Relaxed structures from a DFT study of the bcc W(110) / 7 atomic planes of N-terminated rock-salt TiN(111) / bcc W(110) junction

They can include metastable forms and reference structures, such as a clean host or a free molecule. Learned potentials proposed many of the starting structures, and made any amorphous part.

The stack (N36Ti27W98), relaxed in r2SCAN under constraints:
161
Lattice="5.2312 0 0 -2.4564 13.4973 0 0 0 42" pbc="T T F"
W 3.801 0.675 6.5
W 0.939 2.025 6.5
W 3.309 3.374 6.5
W 0.448 4.724 6.5
W 2.818 6.074 6.5
W -0.043 7.424 6.5
W 2.327 8.773 6.5
W -0.534 10.123 6.5
W 1.836 11.473 6.5
W -1.026 12.822 6.5
W 0 0 8.746
W 2.37 1.35 8.746
W -0.491 2.699 8.746
W 1.879 4.049 8.746
W -0.983 5.399 8.746
W 1.387 6.749 8.746
W -1.474 8.098 8.746
W 0.896 9.448 8.746
W -1.965 10.798 8.746
W 0.405 12.148 8.746
W 3.803 0.682 10.986
W 0.924 2.04 10.986
W 3.288 3.388 10.988
W 0.43 4.73 10.996
W 2.81 6.073 11
W -0.039 7.415 10.996
W 2.342 8.762 10.99
W -0.514 10.113 10.989
W 1.851 11.468 10.99
W -1.015 12.822 10.984
W 0.004 0 13.225
W 2.313 1.36 13.198
W 4.663 2.703 13.228
W 1.808 4.057 13.248
W -1.425 8.109 13.247
W 0.974 9.445 13.222
W -1.875 10.786 13.213
W 0.476 12.138 13.228
W 4.207 5.409 13.264
W 1.392 6.764 13.264
W 2.986 3.206 15.501
W 0.301 4.703 15.501
W 2.821 6.183 15.513
W 0.118 7.654 15.519
W 2.678 9.125 15.523
W 0.068 10.603 15.542
W 2.681 0.158 15.567
W 0.243 1.707 15.577
W 2.736 12.099 15.559
N 3.687 1.582 16.734
N 1.155 3.163 16.736
N 0.967 0.036 16.77
N 3.735 4.687 16.77
N 1.069 6.179 16.796
N 3.634 7.658 16.812
N 0.993 9.116 16.824
N -1.61 10.571 16.824
N 1.046 12.05 16.805
Ti 4.482 0.091 18.02
Ti 1.897 1.598 17.979
Ti 4.54 3.115 17.977
Ti 1.935 4.63 18.019
Ti -0.673 6.145 18.062
Ti 1.938 7.641 18.092
Ti -0.683 9.123 18.1
Ti 1.948 10.604 18.084
Ti -0.633 12.084 18.064
N 2.738 0.112 19.197
N 0.159 1.612 19.172
N 2.795 3.111 19.17
N 0.185 4.614 19.188
N 2.796 6.116 19.221
N 2.857 12.11 19.23
N 0.177 7.616 19.254
N 2.803 9.113 19.269
N 0.21 10.609 19.26
Ti 0.999 0.118 20.445
Ti 3.652 1.622 20.434
Ti 1.05 3.125 20.432
Ti 3.675 4.623 20.44
Ti 1.05 6.109 20.456
Ti 3.661 7.6 20.476
Ti 1.057 9.1 20.477
Ti -1.54 10.602 20.474
Ti 1.116 12.108 20.461
N 1.902 1.614 21.645
N 4.536 3.109 21.643
N 4.487 0.114 21.672
N 1.927 4.607 21.664
N -0.694 6.108 21.699
N 1.919 7.61 21.728
N -0.687 9.113 21.743
N 1.954 10.611 21.734
N -0.623 12.112 21.704
Ti 2.748 0.136 22.841
Ti 0.163 1.615 22.819
Ti 2.787 3.096 22.81
Ti 0.164 4.579 22.823
Ti 2.777 6.082 22.861
Ti 0.173 7.597 22.901
Ti 2.801 9.115 22.942
Ti 0.212 10.627 22.921
Ti 2.866 12.135 22.877
N 1.073 0.17 24.098
N 3.721 1.643 24.085
N 1.109 3.096 24.089
N 3.69 4.557 24.102
N 1.02 6.041 24.12
N 3.59 7.537 24.149
N 1.161 12.183 24.128
N 0.955 9.075 24.179
N -1.548 10.668 24.173
W 1.912 10.516 25.323
W 4.616 0.124 25.352
W 2.044 1.617 25.376
W 4.649 3.09 25.389
W 1.965 4.564 25.392
W -0.743 6.032 25.4
W 1.777 7.518 25.415
W -0.873 9.02 25.391
W -0.538 12.096 25.354
W 0.659 5.421 27.645
W 3.074 6.777 27.649
W 1.554 0.048 27.692
W 3.916 1.397 27.697
W 1.071 2.736 27.683
W 3.474 4.073 27.657
W 0.236 8.129 27.668
W 2.605 9.481 27.688
W -0.283 10.826 27.712
W 2.015 12.187 27.675
W 0.187 0.72 29.92
W 2.555 2.075 29.922
W -0.3 3.424 29.919
W 2.082 4.77 29.913
W -0.767 6.112 29.91
W 1.612 7.455 29.916
W -1.249 8.797 29.924
W 1.112 10.148 29.923
W -1.766 11.506 29.925
W 0.598 12.863 29.925
W 1.636 0.042 32.164
W 4.006 1.392 32.164
W 1.145 2.741 32.164
W 3.515 4.091 32.164
W 0.653 5.441 32.164
W 3.023 6.79 32.164
W 0.162 8.14 32.164
W 2.532 9.49 32.164
W -0.329 10.84 32.164
W 2.041 12.189 32.164
W 0.205 0.717 34.41
W 2.575 2.066 34.41
W -0.286 3.416 34.41
W 2.084 4.766 34.41
W -0.777 6.116 34.41
W 1.593 7.465 34.41
W -1.269 8.815 34.41
W 1.101 10.165 34.41
W -1.76 11.515 34.41
W 0.61 12.864 34.41

The stack (N36Ti27W98), relaxed in r2SCAN under constraints:
161
Lattice="5.2312 0 0 -2.4564 13.4973 0 0 0 42" pbc="T T F"
W 0.18 1.06 6.5
W 2.55 2.41 6.5
W -0.311 3.76 6.5
W 2.059 5.109 6.5
W -0.803 6.459 6.5
W 1.567 7.809 6.5
W -1.294 9.158 6.5
W 1.076 10.508 6.5
W -1.785 11.858 6.5
W 0.585 13.208 6.5
W 1.61 0.385 8.746
W 3.98 1.735 8.746
W 1.119 3.085 8.746
W 3.489 4.434 8.746
W 0.628 5.784 8.746
W 2.998 7.134 8.746
W 0.137 8.484 8.746
W 2.507 9.833 8.746
W -0.355 11.183 8.746
W 2.015 12.533 8.746
W 0.161 1.072 10.99
W 2.535 2.422 10.991
W -0.314 3.768 10.996
W 2.068 5.111 11
W -0.782 6.453 10.995
W 1.59 7.794 10.987
W -1.28 9.144 10.986
W 1.073 10.502 10.985
W -1.796 11.86 10.985
W 0.568 13.214 10.991
W 1.521 0.398 13.217
W 3.905 1.741 13.225
W 1.074 3.077 13.249
W 3.074 7.129 13.248
W 0.216 8.481 13.225
W 2.561 9.825 13.195
W -0.368 11.184 13.229
W 1.94 12.544 13.224
W 3.489 4.421 13.265
W 0.675 5.776 13.264
W 4.823 0.582 15.542
W 2.214 2.068 15.523
W -0.456 3.549 15.52
W 2.073 5.02 15.514
W -0.636 6.501 15.5
W 1.922 7.994 15.506
W -0.542 9.486 15.581
W 2.231 11.044 15.56
W -0.3 12.578 15.564
N 3.757 8.037 16.743
N 1.234 9.61 16.747
N 1.269 0.62 16.817
N 3.901 2.085 16.816
N 1.261 3.548 16.81
N 3.829 5.03 16.798
N 1.171 6.519 16.776
N -1.297 11.137 16.781
N 1.39 12.628 16.804
Ti 2.977 6.571 18.048
Ti 0.369 8.075 18.011
Ti 3.004 9.581 18.004
Ti 0.421 11.089 18.025
Ti -2.157 12.605 18.046
Ti 2.95 0.603 18.056
Ti 0.348 2.09 18.082
Ti 2.965 3.573 18.083
Ti 0.352 5.068 18.07
N 4.677 0.589 19.228
N 2.082 2.086 19.243
N -0.522 3.587 19.245
N 2.106 5.086 19.236
N -0.499 6.582 19.22
N 2.129 8.083 19.204
N -0.472 9.583 19.192
N 2.171 11.086 19.197
N -0.416 12.586 19.208
Ti 1.281 9.574 20.445
Ti -1.32 11.068 20.447
Ti 1.18 0.587 20.457
Ti 3.821 2.095 20.461
Ti 1.224 3.604 20.466
Ti 3.852 5.095 20.468
Ti 1.246 6.589 20.458
Ti -1.343 8.083 20.453
Ti 1.315 12.578 20.453
N 2.914 0.585 21.688
N 0.32 2.085 21.708
N 2.965 3.586 21.718
N 0.376 5.089 21.72
N 3.004 6.588 21.706
N 0.401 8.089 21.69
N 3.027 9.585 21.675
N 0.424 11.085 21.667
N -2.178 12.585 21.672
Ti -0.452 9.603 22.84
Ti 2.167 11.096 22.829
Ti -0.446 12.579 22.833
Ti 4.643 0.57 22.861
Ti 2.064 2.068 22.867
Ti -0.514 3.585 22.892
Ti 2.131 5.091 22.91
Ti -0.466 6.598 22.896
Ti 2.156 8.1 22.861
N 1.093 0.551 24.097
N 3.751 2.043 24.112
N 1.209 3.533 24.137
N -1.276 8.152 24.133
N 1.294 9.64 24.113
N -1.366 11.119 24.102
N 1.231 12.581 24.097
N 3.914 5.074 24.167
N 1.375 6.639 24.168
W 0.211 2.095 25.35
W 2.92 3.641 25.348
W 0.467 5.185 25.338
W 2.771 0.593 25.366
W 3.213 6.677 25.415
W 0.523 8.169 25.411
W 3.046 9.647 25.397
W 0.346 11.12 25.393
W 2.916 12.6 25.388
W -0.803 8.874 27.648
W 1.614 10.229 27.649
W 0.8 0.754 27.696
W 3.149 2.107 27.685
W 0.221 3.468 27.69
W 2.53 4.825 27.716
W -0.352 6.168 27.684
W 2.026 7.522 27.663
W -1.204 11.571 27.668
W 1.194 12.907 27.69
W 2.161 0.08 29.923
W 4.526 1.435 29.923
W 1.66 2.789 29.929
W 4.021 4.147 29.927
W 1.143 5.505 29.928
W 3.507 6.853 29.925
W 0.649 8.194 29.917
W 3.03 9.536 29.913
W 0.182 10.879 29.918
W 2.562 12.226 29.923
W 0.711 0.763 32.167
W 3.081 2.113 32.167
W 0.22 3.463 32.167
W 2.59 4.812 32.167
W -0.271 6.162 32.167
W 2.099 7.512 32.167
W -0.763 8.862 32.167
W 1.607 10.211 32.167
W -1.254 11.561 32.167
W 1.116 12.911 32.167
W 2.142 0.088 34.413
W 4.512 1.438 34.413
W 1.651 2.788 34.413
W 4.021 4.138 34.413
W 1.159 5.487 34.413
W 3.529 6.837 34.413
W 0.668 8.187 34.413
W 3.038 9.536 34.413
W 0.177 10.886 34.413
W 2.547 12.236 34.413

The stack (N36Ti27W98), relaxed in r2SCAN under constraints:
161
Lattice="5.2312 0 0 -2.4564 13.4973 0 0 0 42" pbc="T T F"
W 3.801 0.675 6.5
W 0.939 2.025 6.5
W 3.309 3.374 6.5
W 0.448 4.724 6.5
W 2.818 6.074 6.5
W -0.043 7.424 6.5
W 2.327 8.773 6.5
W -0.534 10.123 6.5
W 1.836 11.473 6.5
W -1.026 12.822 6.5
W 0 0 8.746
W 2.37 1.35 8.746
W -0.491 2.699 8.746
W 1.879 4.049 8.746
W -0.983 5.399 8.746
W 1.387 6.749 8.746
W -1.474 8.098 8.746
W 0.896 9.448 8.746
W -1.965 10.798 8.746
W 0.405 12.148 8.746
W 3.803 0.667 10.983
W 0.932 2.025 10.978
W 3.297 3.377 10.986
W 0.43 4.732 10.989
W 2.801 6.085 10.99
W -0.05 7.432 10.999
W 2.333 8.774 11.005
W -0.518 10.116 11.001
W 1.856 11.457 10.991
W -1.009 12.805 10.986
W 2.372 1.348 13.212
W 4.68 2.706 13.229
W 1.799 4.061 13.209
W 4.173 5.401 13.218
W 1.331 6.735 13.248
W 0.487 12.145 13.226
W -2.399 13.488 13.189
W 3.74 8.081 13.268
W 0.928 9.438 13.272
W -1.896 10.794 13.257
W -0.197 4.221 15.543
W 2.437 5.711 15.525
W -0.228 7.192 15.522
W 2.3 8.663 15.517
W -0.414 10.138 15.505
W 2.13 11.637 15.5
W -0.402 13.14 15.544
W 4.84 1.172 15.562
W 2.346 2.713 15.558
N 1.336 1.265 16.836
N -1.184 8.679 16.848
N 1.381 10.176 16.832
N -1.256 11.684 16.808
N 1.397 13.218 16.8
N 4.046 2.768 16.857
N 1.493 4.248 16.859
N 4.129 5.716 16.855
N 1.488 7.191 16.852
Ti 2.309 5.701 18.247
Ti -0.303 7.196 18.241
Ti 2.308 8.701 18.239
Ti -0.311 10.202 18.235
Ti 2.314 11.709 18.229
Ti -0.271 13.223 18.242
Ti 4.843 1.233 18.255
Ti 2.266 2.724 18.256
Ti -0.322 4.212 18.254
N 3.097 1.204 19.385
N 0.522 2.705 19.39
N 3.168 4.207 19.386
N 0.57 5.707 19.377
N 3.188 7.207 19.369
N 0.567 8.707 19.368
N 3.18 10.209 19.371
N 0.573 11.707 19.374
N -2.015 13.203 19.375
Ti 1.352 1.193 20.586
Ti 4.004 2.695 20.586
Ti 1.421 4.2 20.582
Ti 4.059 5.705 20.582
Ti 1.447 7.209 20.578
Ti -1.17 8.711 20.572
Ti 1.443 10.205 20.569
Ti -1.165 11.7 20.575
Ti 1.48 13.194 20.579
N -0.325 4.202 21.841
N 2.31 5.706 21.826
N -0.295 7.207 21.823
N 2.32 8.709 21.83
N -0.296 10.205 21.843
N 4.83 1.199 21.865
N 2.254 2.7 21.853
N 2.325 11.701 21.856
N -0.272 13.2 21.866
Ti 0.499 2.709 23.037
Ti 3.153 4.219 23.015
Ti 0.567 5.711 23.006
Ti 3.19 7.2 22.989
Ti 0.569 8.687 22.998
Ti 3.186 10.193 23.022
Ti 0.581 11.703 23.039
Ti 3.077 1.208 23.068
Ti -2.025 13.206 23.08
N 1.471 4.25 24.243
N 4.118 5.733 24.232
N 1.515 7.192 24.236
N -1.131 8.656 24.244
N 1.322 1.249 24.312
N 4.021 2.765 24.267
N 1.434 10.143 24.256
N -1.216 11.634 24.28
N 1.377 13.156 24.314
W 4.776 1.109 25.449
W 2.324 2.679 25.49
W -0.216 4.201 25.487
W 2.446 5.694 25.511
W -0.171 7.174 25.526
W 2.384 8.656 25.528
W -0.321 10.124 25.534
W 2.208 11.607 25.546
W -0.451 13.111 25.523
W 0.273 0.085 27.817
W 2.621 1.428 27.845
W -0.311 2.789 27.812
W 1.996 4.152 27.826
W -0.877 5.504 27.829
W 1.509 6.848 27.821
W -1.32 8.182 27.798
W 1.095 9.528 27.784
W -1.72 10.882 27.786
W 0.675 12.231 27.801
W -0.33 10.216 30.048
W 4.008 0.753 30.059
W 1.13 2.109 30.059
W 3.493 3.467 30.059
W 0.626 4.821 30.055
W 2.994 6.177 30.057
W 0.138 7.527 30.056
W 2.52 8.873 30.051
W 2.05 11.559 30.053
W -0.81 12.9 30.059
W 0.195 0.092 32.299
W 2.565 1.442 32.299
W -0.296 2.791 32.299
W 2.074 4.141 32.299
W -0.787 5.491 32.299
W 1.583 6.841 32.299
W -1.278 8.19 32.299
W 1.091 9.54 32.299
W -1.77 10.89 32.299
W 0.6 12.239 32.299
W 3.996 0.767 34.545
W 1.135 2.116 34.545
W 3.505 3.466 34.545
W 0.643 4.816 34.545
W 3.013 6.166 34.545
W 0.152 7.515 34.545
W 2.522 8.865 34.545
W -0.339 10.215 34.545
W 2.031 11.565 34.545
W -0.83 12.914 34.545

The stack (N36Ti27W98), relaxed in r2SCAN under constraints:
161
Lattice="5.2312 0 0 -2.4564 13.4973 0 0 0 42" pbc="T T F"
W 3.801 0.675 6.5
W 0.939 2.025 6.5
W 3.309 3.374 6.5
W 0.448 4.724 6.5
W 2.818 6.074 6.5
W -0.043 7.424 6.5
W 2.327 8.773 6.5
W -0.534 10.123 6.5
W 1.836 11.473 6.5
W -1.026 12.822 6.5
W 0 0 8.746
W 2.37 1.35 8.746
W -0.491 2.699 8.746
W 1.879 4.049 8.746
W -0.983 5.399 8.746
W 1.387 6.749 8.746
W -1.474 8.098 8.746
W 0.896 9.448 8.746
W -1.965 10.798 8.746
W 0.405 12.148 8.746
W 3.82 0.663 10.988
W 0.956 2.019 10.99
W 3.321 3.373 10.986
W 0.452 4.731 10.986
W 2.805 6.088 10.986
W -0.064 7.438 10.986
W 2.307 8.779 10.993
W -0.544 10.122 10.997
W 1.837 11.465 10.995
W -1.012 12.811 10.99
W 2.459 1.336 13.216
W -0.414 2.687 13.221
W 1.893 4.05 13.232
W 4.192 5.412 13.199
W 1.309 6.755 13.226
W 3.681 8.107 13.244
W 0.446 12.155 13.248
W -2.383 13.49 13.225
W 0.845 9.456 13.26
W 3.262 10.81 13.262
W 4.37 1.145 15.537
W -0.419 7.229 15.518
W 2.148 8.73 15.501
W -0.556 10.214 15.514
W 1.973 11.683 15.521
W -0.701 13.162 15.522
W 1.801 2.638 15.559
W -0.738 4.164 15.555
W 2.04 5.733 15.592
N 0.262 5.592 16.733
N 2.982 7.181 16.729
N 2.697 1.104 16.815
N 0.113 2.587 16.802
N 2.795 4.073 16.776
N 0.342 8.708 16.764
N 2.922 10.199 16.791
N 0.258 11.684 16.805
N -2.385 13.145 16.813
Ti 1.021 1.128 18.044
Ti 3.662 2.615 18.031
Ti 1.082 4.124 18.004
Ti 3.731 5.63 17.974
Ti 1.145 7.134 17.961
Ti -1.456 8.637 18.001
Ti 1.174 10.148 18.028
Ti -1.439 11.652 18.055
Ti 1.175 13.139 18.063
N 4.515 1.131 19.226
N 1.914 2.633 19.207
N -0.673 4.133 19.189
N 1.976 5.636 19.174
N -0.612 7.137 19.174
N 2.025 8.641 19.187
N -0.578 10.139 19.205
N 2.043 11.634 19.223
N -0.567 13.13 19.231
Ti 0.219 5.645 20.447
Ti 2.772 1.135 20.473
Ti 0.173 2.637 20.465
Ti 2.809 4.14 20.455
Ti 2.859 7.142 20.451
Ti 0.274 8.637 20.463
Ti 2.91 10.137 20.479
Ti 0.305 11.629 20.488
Ti -2.305 13.127 20.485
N 1.057 4.133 21.647
N 3.695 5.63 21.639
N 1.11 7.129 21.645
N 1.042 1.135 21.683
N 3.661 2.635 21.665
N -1.472 8.628 21.662
N 1.172 10.13 21.688
N -1.424 11.632 21.7
N 1.2 13.132 21.696
Ti 4.541 1.156 22.81
Ti 1.926 2.654 22.801
Ti -0.684 4.139 22.791
Ti 1.946 5.62 22.783
Ti -0.642 7.102 22.784
Ti 2.008 8.593 22.792
Ti -0.574 10.101 22.812
Ti 2.07 11.624 22.83
Ti -0.533 13.145 22.82
N 2.803 1.165 24.201
N 0.134 2.652 24.193
N 2.726 4.124 24.187
N 0.131 5.591 24.182
N 2.807 7.069 24.186
N 0.281 8.568 24.21
N 0.417 11.649 24.248
N -2.22 13.163 24.222
N 2.992 10.109 24.251
W 4.555 1.178 25.531
W 1.852 2.649 25.525
W 4.419 4.13 25.52
W 1.82 5.616 25.501
W -0.728 7.12 25.487
W 2.004 8.658 25.487
W -0.443 10.193 25.503
W 2.266 11.698 25.55
W -0.418 13.198 25.545
W 0.7 0.405 27.776
W 3.119 1.762 27.779
W 0.297 3.108 27.798
W 2.688 4.443 27.827
W -0.168 5.782 27.838
W 2.183 7.135 27.82
W -0.738 8.493 27.833
W -1.312 11.195 27.825
W 1.069 12.547 27.793
W 1.576 9.852 27.86
W 4.528 1.068 30.043
W 1.68 2.41 30.049
W -0.308 13.224 30.048
W 4.06 3.756 30.057
W 1.201 5.109 30.059
W 3.565 6.464 30.061
W 0.699 7.816 30.07
W 3.06 9.174 30.066
W 0.184 10.533 30.062
W 2.549 11.883 30.058
W 0.735 0.393 32.302
W 3.105 1.742 32.302
W 0.243 3.092 32.302
W 2.613 4.442 32.302
W -0.248 5.792 32.302
W 2.122 7.141 32.302
W -0.739 8.491 32.302
W 1.631 9.841 32.302
W -1.23 11.191 32.302
W 1.14 12.54 32.302
W 4.535 1.068 34.548
W 1.674 2.417 34.548
W 4.044 3.767 34.548
W 1.183 5.117 34.548
W 3.553 6.467 34.548
W 0.692 7.816 34.548
W 3.062 9.166 34.548
W 0.2 10.516 34.548
W 2.57 11.865 34.548
W -0.291 13.215 34.548

The stack (N36Ti27W97), relaxed in r2SCAN under constraints:
160
Lattice="5.2312 0 0 -2.4564 13.4973 0 0 0 42" pbc="T T F"
W 3.801 0.675 6.5
W 0.939 2.025 6.5
W 3.309 3.374 6.5
W 0.448 4.724 6.5
W 2.818 6.074 6.5
W -0.043 7.424 6.5
W 2.327 8.773 6.5
W -0.534 10.123 6.5
W 1.836 11.473 6.5
W -1.026 12.822 6.5
W 0 0 8.746
W 2.37 1.35 8.746
W -0.491 2.699 8.746
W 1.879 4.049 8.746
W -0.983 5.399 8.746
W 1.387 6.749 8.746
W -1.474 8.098 8.746
W 0.896 9.448 8.746
W -1.965 10.798 8.746
W 0.405 12.148 8.746
W 3.788 0.682 10.988
W 0.927 2.022 10.989
W 3.307 3.37 10.986
W 0.458 4.714 10.983
W 2.836 6.067 10.981
W -0.028 7.426 10.99
W 2.336 8.781 10.993
W -0.528 10.119 10.988
W 1.823 11.484 10.995
W -1.028 12.818 11.011
W 5.134 0.011 13.229
W 2.305 1.359 13.234
W 4.715 2.715 13.244
W 1.902 4.062 13.237
W -0.923 5.402 13.213
W 1.467 6.734 13.199
W -1.401 8.092 13.226
W 3.243 10.801 13.215
W 0.912 9.455 13.269
W 0.364 12.151 13.258
W 3.486 0.561 15.508
W 0.851 2.058 15.464
W 3.37 3.514 15.491
W 0.679 5.008 15.494
W 3.28 6.451 15.494
W 0.677 7.949 15.526
W -1.712 12.538 15.541
W 3.403 9.556 15.556
N 1.668 0.5 16.703
N 1.699 9.396 16.731
N -0.895 10.963 16.734
N 1.808 12.515 16.737
N 4.306 2.04 16.754
N 1.632 3.526 16.772
N 4.212 4.984 16.791
N 1.61 6.437 16.802
N -1.005 7.908 16.759
Ti 2.536 10.982 17.828
Ti 0.064 12.413 17.837
Ti -0.017 9.51 17.858
Ti 5.123 0.506 17.973
Ti 2.524 1.979 17.986
Ti -0.089 3.5 18.042
Ti -0.082 6.482 18.044
Ti 2.56 7.952 17.976
Ti 2.519 4.982 18.069
N 3.367 0.466 19.126
N 3.445 9.472 19.124
N 0.845 10.965 19.121
N -1.721 12.472 19.109
N 0.77 1.992 19.187
N 3.374 3.466 19.2
N 0.766 4.979 19.216
N 3.405 6.467 19.219
N 0.807 7.984 19.159
Ti 1.641 0.48 20.376
Ti 4.235 1.973 20.414
Ti 1.623 3.472 20.432
Ti 4.261 4.963 20.435
Ti 1.652 6.456 20.431
Ti -0.93 7.967 20.411
Ti 1.706 9.47 20.382
Ti -0.89 10.973 20.362
Ti 1.765 12.484 20.368
N 5.106 0.463 21.6
N 2.496 1.964 21.643
N 2.559 7.981 21.637
N -0.028 9.477 21.602
N 2.615 10.97 21.574
N 0.018 12.463 21.581
N -0.119 3.47 21.678
N 2.505 4.972 21.69
N -0.087 6.477 21.677
Ti 0.888 10.972 22.741
Ti -1.728 12.452 22.743
Ti 3.344 0.434 22.775
Ti 0.736 1.939 22.798
Ti 3.357 3.454 22.84
Ti 3.392 6.492 22.849
Ti 0.816 8.005 22.809
Ti 3.475 9.5 22.771
Ti 0.748 4.982 22.882
N 1.64 0.416 24.046
N 1.793 9.526 24.039
N -0.786 11.002 24.025
N 1.833 12.449 24.031
N 4.205 1.905 24.064
N 1.54 3.401 24.095
N 4.132 4.941 24.128
N 1.632 6.528 24.116
N -0.893 8.039 24.068
W 5.146 0.428 25.333
W 2.441 1.897 25.344
W 2.304 4.881 25.348
W -0.138 6.378 25.278
W 2.639 7.955 25.299
W 0.099 9.479 25.292
W 2.765 10.971 25.316
W 0.141 12.448 25.33
W -0.27 3.383 25.363
W 3.846 1.29 27.591
W 1.029 2.647 27.594
W 3.422 4 27.614
W 0.559 5.352 27.637
W -0.03 8.059 27.622
W 2.285 9.417 27.637
W -0.585 10.764 27.64
W 1.802 12.104 27.627
W -1.026 13.44 27.601
W 2.901 6.7 27.661
W 0.038 0.64 29.858
W 2.42 1.982 29.856
W -0.432 3.324 29.862
W 1.939 4.665 29.87
W -0.932 6.018 29.869
W 1.421 7.376 29.872
W -1.447 8.734 29.871
W 0.918 10.087 29.865
W -1.945 11.443 29.866
W 0.43 12.791 29.864
W 3.84 1.31 32.11
W 0.978 2.659 32.11
W 3.348 4.009 32.11
W 0.487 5.359 32.11
W 2.857 6.709 32.11
W -0.004 8.058 32.11
W 2.366 9.408 32.11
W -0.495 10.758 32.11
W 1.875 12.108 32.11
W -0.987 13.457 32.11
W 0.039 0.635 34.356
W 2.409 1.985 34.356
W -0.452 3.334 34.356
W 1.918 4.684 34.356
W -0.944 6.034 34.356
W 1.426 7.383 34.356
W -1.435 8.733 34.356
W 0.935 10.083 34.356
W -1.926 11.433 34.356
W 0.444 12.782 34.356

One of the parted halves (N36Ti27W49), relaxed in r2SCAN with the first 20 atoms held:
112
Lattice="5.2312 0 0 -2.4564 13.4973 0 0 0 42" pbc="T T F"
W 3.801 0.675 6.5
W 0.939 2.025 6.5
W 3.309 3.374 6.5
W 0.448 4.724 6.5
W 2.818 6.074 6.5
W -0.043 7.424 6.5
W 2.327 8.773 6.5
W -0.534 10.123 6.5
W 1.836 11.473 6.5
W -1.026 12.822 6.5
W 0 0 8.746
W 2.37 1.35 8.746
W -0.491 2.699 8.746
W 1.879 4.049 8.746
W -0.983 5.399 8.746
W 1.387 6.749 8.746
W -1.474 8.098 8.746
W 0.896 9.448 8.746
W -1.965 10.798 8.746
W 0.405 12.148 8.746
W 3.803 0.682 10.984
W 0.924 2.04 10.987
W 3.285 3.392 10.987
W 0.425 4.732 10.995
W 2.806 6.074 11.001
W -0.042 7.417 10.998
W 2.34 8.763 10.991
W -0.516 10.112 10.989
W 1.851 11.468 10.991
W -1.016 12.822 10.984
W 0.016 0.001 13.234
W 2.322 1.358 13.197
W 4.666 2.702 13.224
W 1.804 4.054 13.246
W 0.967 9.448 13.226
W -1.881 10.789 13.216
W 0.477 12.14 13.222
W 4.199 5.407 13.264
W 1.384 6.764 13.266
W -1.433 8.111 13.251
W 2.931 3.187 15.507
W 0.264 4.682 15.496
W 2.792 6.164 15.513
W 0.091 7.636 15.521
W 2.648 9.113 15.525
W 0.033 10.596 15.541
W 2.62 0.124 15.56
W 0.16 1.694 15.585
W 2.702 12.093 15.565
N 1.101 3.136 16.742
N 0.919 0.038 16.789
N 3.618 1.562 16.75
N 3.699 4.66 16.771
N 1.041 6.152 16.794
N 3.606 7.639 16.808
N 0.962 9.106 16.819
N -1.645 10.563 16.822
N 1.007 12.044 16.808
Ti 4.437 0.083 18.047
Ti 1.858 1.591 18.026
Ti 4.489 3.1 18.028
Ti 1.884 4.602 18.048
Ti -0.716 6.118 18.07
Ti 1.903 7.618 18.087
Ti -0.712 9.101 18.097
Ti 1.913 10.59 18.091
Ti -0.669 12.075 18.079
N 2.686 0.095 19.238
N 0.103 1.594 19.218
N 2.739 3.096 19.22
N 0.14 4.603 19.231
N 2.762 6.103 19.245
N 0.152 7.6 19.266
N 2.775 9.097 19.276
N 0.172 10.595 19.274
N 2.81 12.096 19.258
Ti 0.929 0.1 20.501
Ti 3.572 1.608 20.486
Ti 0.992 3.116 20.482
Ti 3.632 4.608 20.482
Ti 1.017 6.107 20.501
Ti 3.635 7.603 20.518
Ti 1.024 9.098 20.517
Ti -1.575 10.594 20.518
Ti 1.065 12.093 20.516
N 4.43 0.104 21.612
N 1.838 1.598 21.597
N 4.475 3.092 21.591
N 1.875 4.589 21.6
N -0.727 6.092 21.618
N 1.902 7.593 21.637
N -0.704 9.096 21.647
N 1.928 10.602 21.643
N -0.667 12.104 21.629
Ti 0.073 1.619 23.148
Ti 2.708 3.119 23.146
Ti 2.67 0.12 23.159
Ti 0.112 4.62 23.153
Ti 2.747 6.12 23.164
Ti 0.149 7.62 23.176
Ti 2.782 9.119 23.181
Ti 0.182 10.618 23.179
Ti 2.813 12.117 23.172
N 0.934 0.117 23.903
N 3.57 1.613 23.893
N 0.974 3.107 23.89
N 3.608 4.602 23.894
N 1.009 6.101 23.906
N 3.64 7.603 23.919
N 1.041 9.108 23.924
N -1.558 10.612 23.922
N 1.074 12.115 23.914

One of the parted halves (W50), relaxed in r2SCAN with the first 20 atoms held:
50
Lattice="5.2312 0 0 -2.4564 13.4973 0 0 0 42" pbc="T T F"
W 1.636 0.042 32.164
W 4.006 1.392 32.164
W 1.145 2.741 32.164
W 3.515 4.091 32.164
W 0.653 5.441 32.164
W 3.023 6.79 32.164
W 0.162 8.14 32.164
W 2.532 9.49 32.164
W -0.329 10.84 32.164
W 2.041 12.189 32.164
W 0.205 0.717 34.41
W 2.575 2.066 34.41
W -0.286 3.416 34.41
W 2.084 4.766 34.41
W -0.777 6.116 34.41
W 1.593 7.465 34.41
W -1.269 8.815 34.41
W 1.101 10.165 34.41
W -1.76 11.515 34.41
W 0.61 12.864 34.41
W 0.205 0.718 25.502
W 2.576 2.067 25.502
W -0.286 3.417 25.502
W 2.084 4.766 25.502
W -0.777 6.116 25.502
W 1.593 7.465 25.501
W -1.269 8.816 25.502
W 1.101 10.165 25.502
W -1.76 11.516 25.502
W 0.61 12.865 25.502
W 1.636 0.042 27.668
W 4.006 1.392 27.668
W 1.145 2.742 27.668
W 3.515 4.092 27.668
W 0.653 5.441 27.668
W 3.023 6.791 27.667
W 0.162 8.141 27.668
W 2.532 9.49 27.667
W -0.329 10.84 27.668
W 2.041 12.19 27.668
W 0.205 0.717 29.917
W 2.575 2.067 29.918
W -0.286 3.416 29.917
W 2.084 4.766 29.917
W -0.777 6.116 29.917
W 1.593 7.466 29.918
W -1.269 8.815 29.917
W 1.101 10.165 29.917
W -1.76 11.515 29.918
W 0.61 12.865 29.918
